Relaxed structures: Immm LiC(011) on P-1 In4Sn3O12(001)

6 cells of LiC(011) on 2 of In4Sn3O12(001), with [11-1] along [110]; the film is strained by +3.1% and −3.9% in the plane and −0.4% along its normal. The learned potential PET-MAD placed the film on the substrate, for up to three pairs of terminations. DFT then relaxed up to 6 Å on each side of the interface, with the rest of the substrate held and the rest of the film rigid, and the same atoms of each slab alone.

The interface (C72In32Li72O96Sn24), relaxed in r2SCAN+rVV10:
296
Lattice="5.1666 6.1835 0 -7.1886 6.1835 0 0 0 60.48" pbc="T T F"
O -3.081 6.325 7.681
O 3.097 6.325 7.681
Sn -1.984 1.909 8.427
Sn -2.995 8.092 8.427
O -4.879 8.782 8.455
O 1.298 8.782 8.455
O -1.381 3.777 8.576
O -2.392 9.961 8.576
In -3.779 4.721 8.858
In 2.399 4.721 8.858
O -5.621 5.727 9.236
O 0.556 5.727 9.236
In -5.889 7.658 10.021
In 0.289 7.658 10.021
O -0.847 1.602 10.062
O -1.858 7.786 10.062
Sn -0.599 4.452 10.418
Sn -1.61 10.636 10.418
O -2.618 5.099 10.587
O 3.56 5.099 10.587
O 1.194 3.542 10.681
O 0.183 9.726 10.681
O -4.294 7.723 11.539
O 1.884 7.723 11.539
O -6.665 6.222 11.648
O -0.487 6.222 11.648
Sn -2.489 6.831 11.774
Sn 3.688 6.831 11.774
O -1.264 3.483 12.172
In -3.429 3.615 12.228
In 2.749 3.615 12.228
O -2.275 9.666 12.172
O -3.661 5.556 13.022
O 2.516 5.557 13.022
In -5.51 6.755 13.326
In 0.668 6.755 13.326
O 1.407 2.712 13.592
O 0.396 8.895 13.592
O -0.872 1.214 13.661
O -1.883 7.397 13.661
Sn -0.503 3.192 14.101
Sn -1.514 9.376 14.101
O -0.277 5.202 14.48
O -1.288 11.385 14.48
O -2.438 3.563 14.726
O -3.449 9.746 14.726
In -2.633 5.768 14.915
In 3.544 5.768 14.915
O -4.476 7.008 15.234
O 1.701 7.008 15.234
O 0.315 2.927 15.987
Sn -4.785 8.856 16.04
Sn 1.392 8.856 16.04
O -0.696 9.111 15.987
In -5.759 5.586 16.522
In 0.419 5.586 16.522
O -3.869 4.69 16.7
O 2.308 4.69 16.7
O -1.661 6.209 16.704
O 4.517 6.209 16.704
O -2.318 2.848 17.601
O -5.538 7.512 17.597
O 0.64 7.512 17.597
O -3.329 9.031 17.601
In -0.429 1.951 17.778
In -1.44 8.135 17.778
O -0.325 4.611 18.313
Sn -2.413 4.865 18.26
Sn 3.765 4.865 18.26
O -1.336 10.794 18.313
O -2.722 6.713 19.066
O 3.455 6.713 19.066
In -4.565 7.953 19.386
In 1.612 7.953 19.386
O -3.75 3.975 19.574
O 2.428 3.975 19.574
O 0.267 2.336 19.821
O -0.744 8.519 19.821
Sn 0.493 4.346 20.199
Sn -0.518 10.529 20.199
O -5.316 6.324 20.639
O 0.862 6.324 20.639
O -1.417 4.826 20.709
O -2.428 11.009 20.709
In -0.678 0.782 20.974
In -1.689 6.966 20.974
O -3.55 8.162 21.286
O 2.628 8.162 21.286
In -2.761 3.92 22.056
O 1.243 4.09 22.12
In -3.773 10.104 22.056
O 0.232 10.274 22.12
Sn -4.705 6.848 22.565
Sn 1.473 6.848 22.565
O 0.477 1.328 22.667
O -2.873 6 22.713
O 3.305 6 22.713
O -0.534 7.511 22.667
O -1.232 3.953 23.665
O -4.581 8.625 23.711
O 1.596 8.625 23.711
O -2.243 10.136 23.665
Sn 0.6 3.104 23.813
Sn -0.411 9.287 23.813
O -5.347 5.862 24.259
O 0.83 5.862 24.259
In -1.343 6.032 24.322
In 4.834 6.032 24.322
O -0.555 1.79 25.093
O -1.566 7.974 25.093
In -2.416 2.986 25.405
In -3.427 9.17 25.405
O 1.211 3.628 25.739
O -2.688 5.126 25.67
O 3.49 5.126 25.67
O 0.2 9.812 25.739
Sn -4.584 5.634 26.143
Sn 1.556 5.61 26.195
O -4.385 7.616 26.593
O 1.875 7.57 26.607
O -6.53 6.026 26.678
O -0.376 5.993 26.751
In 0.468 2.051 26.987
In -0.626 8.192 26.997
O -1.434 3.233 27.34
O -2.532 9.385 27.372
Sn -2.732 11.335 27.846
Sn -1.745 5.099 28.039
O -3.793 5.226 27.966
O 2.445 5.17 28.064
O -0.786 0.937 28.681
O -1.843 7.123 28.711
In 2.462 8.009 28.717
O 0.398 8.615 28.734
O 1.407 2.542 28.783
In -3.757 7.982 28.776
O -1.57 11.019 29.431
O -0.311 5.162 29.497
In -4.667 4.465 29.735
O -2.62 3.765 29.803
In 1.624 4.494 29.925
Sn 0.595 1.184 30.228
O -4.713 6.625 30.162
Sn -0.31 7.35 30.26
O 1.648 6.746 30.369
O -3.886 9.55 30.577
O 0.361 2.976 31.228
O -0.329 9.24 31.212
In -1.344 4.388 31.313
In -2.204 10.409 31.451
O -1.47 6.474 31.558
O -0.139 0.12 31.677
Li -4.793 8.918 32.301
Li 0.158 9.194 33.082
Li -0.087 2.907 33.195
Li -6.41 6.434 33.34
Li 2.123 6.481 33.332
Li -2.068 6.638 33.324
C -1.988 4.198 33.375
C 1.535 4.285 33.632
C -1.72 10.356 33.601
C -4.443 7.277 33.734
C 3.909 7.229 34.107
C -0.295 7.336 34.245
C -2.177 4.5 34.566
C -3.65 7.591 34.65
C 0.813 7.786 34.591
C -1.055 10.647 34.615
C 2.072 4.563 34.723
C -0.317 1.52 34.773
Li -4.186 5.437 35.146
Li -0.002 5.388 35.077
Li -2.527 2.395 35.15
Li 1.579 2.383 35.214
Li 4.031 5.369 35.178
Li -1.77 8.543 35.191
Li -1.913 4.645 36.81
Li 0.722 7.74 36.803
Li -0.817 10.807 36.844
Li -0.294 1.552 36.897
Li 2.256 4.65 36.873
Li -3.419 7.71 36.864
C -2.477 2.45 37.34
C 1.645 2.433 37.349
C -4.013 5.531 37.342
C 0.119 5.529 37.328
C 4.243 5.509 37.337
C -1.437 8.634 37.345
C -1.699 2.803 38.251
C -3.235 5.895 38.251
C 0.884 5.895 38.251
C -4.77 8.986 38.251
C -0.651 8.986 38.251
C -2.186 12.078 38.251
Li -3.804 3.676 38.714
Li 0.314 3.676 38.714
Li -5.339 6.768 38.714
Li -1.221 6.768 38.714
Li 2.898 6.768 38.714
Li -2.756 9.859 38.714
Li -1.432 2.902 40.421
Li -2.967 5.994 40.421
Li 1.151 5.994 40.421
Li -4.502 9.086 40.421
Li -0.384 9.086 40.421
Li -1.919 12.178 40.421
C -3.539 3.779 40.882
C 0.58 3.779 40.882
C -5.074 6.87 40.882
C -0.956 6.87 40.882
C 3.163 6.87 40.882
C -2.491 9.962 40.882
C -1.273 1.1 41.809
C -2.808 4.191 41.809
C 1.311 4.192 41.809
C -4.343 7.283 41.809
C -0.225 7.283 41.809
C -1.76 10.375 41.809
Li 0.741 1.973 42.271
Li -4.912 5.064 42.271
Li -0.794 5.064 42.271
Li 3.325 5.064 42.271
Li -2.329 8.156 42.271
Li 1.789 8.156 42.271
Li -1.005 1.199 43.978
Li -2.54 4.291 43.978
Li 1.578 4.291 43.978
Li -4.075 7.383 43.978
Li 0.043 7.383 43.978
Li -1.492 10.475 43.978
C 1.006 2.075 44.439
C -4.647 5.167 44.439
C -0.529 5.167 44.439
C 3.59 5.167 44.439
C -2.064 8.259 44.439
C 2.054 8.259 44.439
C -2.381 2.488 45.366
C 1.737 2.488 45.366
C -3.916 5.58 45.366
C 0.202 5.58 45.366
C 4.321 5.58 45.366
C -1.333 8.672 45.366
Li -0.367 3.361 45.829
Li -6.021 6.453 45.829
Li -1.902 6.453 45.829
Li 2.216 6.453 45.829
Li -3.437 9.545 45.829
Li 0.681 9.545 45.829
Li -2.114 2.588 47.536
Li 2.005 2.588 47.536
Li -3.649 5.68 47.536
Li 0.47 5.68 47.536
Li 4.588 5.68 47.536
Li -1.065 8.772 47.536
C -0.102 3.464 47.997
C -5.756 6.556 47.997
C -1.637 6.556 47.997
C 2.481 6.556 47.997
C -3.172 9.648 47.997
C 0.946 9.648 47.997
C -3.435 3.829 48.894
C 0.684 3.829 48.894
C -4.97 6.921 48.894
C -0.852 6.921 48.894
C 3.267 6.921 48.894
C -2.387 10.012 48.894
Li 0.075 1.632 49.375
Li -1.46 4.723 49.375
Li 2.659 4.723 49.375
Li -2.995 7.815 49.375
Li 1.124 7.815 49.375
Li -0.412 10.907 49.375
Li -3.206 3.939 51.086
Li 0.912 3.939 51.086
Li -4.741 7.031 51.086
Li -0.623 7.031 51.086
Li 3.496 7.031 51.086
Li -2.158 10.123 51.086
C 0.297 1.746 51.569
C -5.357 4.837 51.569
C -1.238 4.837 51.569
C 2.88 4.837 51.569
C -2.773 7.929 51.569
C 1.345 7.929 51.569
C 1.138 2.11 52.414
C -4.515 5.201 52.414
C -0.397 5.201 52.414
C 3.722 5.201 52.414
C -1.932 8.293 52.414
C 2.187 8.293 52.414
Li -1.066 2.994 52.796
Li -6.72 6.086 52.796
Li -2.601 6.086 52.796
Li 1.517 6.086 52.796
Li -4.136 9.178 52.796
Li -0.018 9.178 52.796
